Relaxed crystal structures

ScSeS (Cmcm), relaxed in r2SCAN+rVV10:
{"group": "Cmcm", "cell": {"a": 3.818, "b": 13.536, "c": 5.066}, "sites": [["Sc", "4c", 0, 0.1732, 0.25], ["Se", "4c", 0, 0.5266, 0.25], ["S", "4c", 0, 0.8026, 0.25]]}

YTeS (Cmcm), relaxed in r2SCAN+rVV10:
{"group": "Cmcm", "cell": {"a": 4.209, "b": 14.973, "c": 5.525}, "sites": [["Y", "4c", 0, 0.182, 0.25], ["Te", "4c", 0, 0.5286, 0.25], ["S", "4c", 0, 0.799, 0.25]]}

YTeSe (Cmcm), relaxed in r2SCAN+rVV10:
{"group": "Cmcm", "cell": {"a": 4.269, "b": 15.119, "c": 5.698}, "sites": [["Y", "4c", 0, 0.1759, 0.25], ["Te", "4c", 0, 0.5253, 0.25], ["Se", "4c", 0, 0.8028, 0.25]]}

YPoSe (Cmcm), relaxed in r2SCAN+rVV10:
{"group": "Cmcm", "cell": {"a": 4.316, "b": 15.576, "c": 5.741}, "sites": [["Y", "4c", 0, 0.1848, 0.25], ["Po", "4c", 0, 0.5336, 0.25], ["Se", "4c", 0, 0.806, 0.25]]}

YTeSe (C2/m), relaxed in r2SCAN+rVV10:
{"group": "C2/m", "cell": {"a": 15.185, "b": 4.263, "c": 5.72, "beta": 95.63}, "sites": [["Y", "4i", 0.1763, 0, 0.231], ["Te", "4i", 0.5271, 0, 0.2422], ["Se", "4i", 0.8035, 0, 0.2635]]}
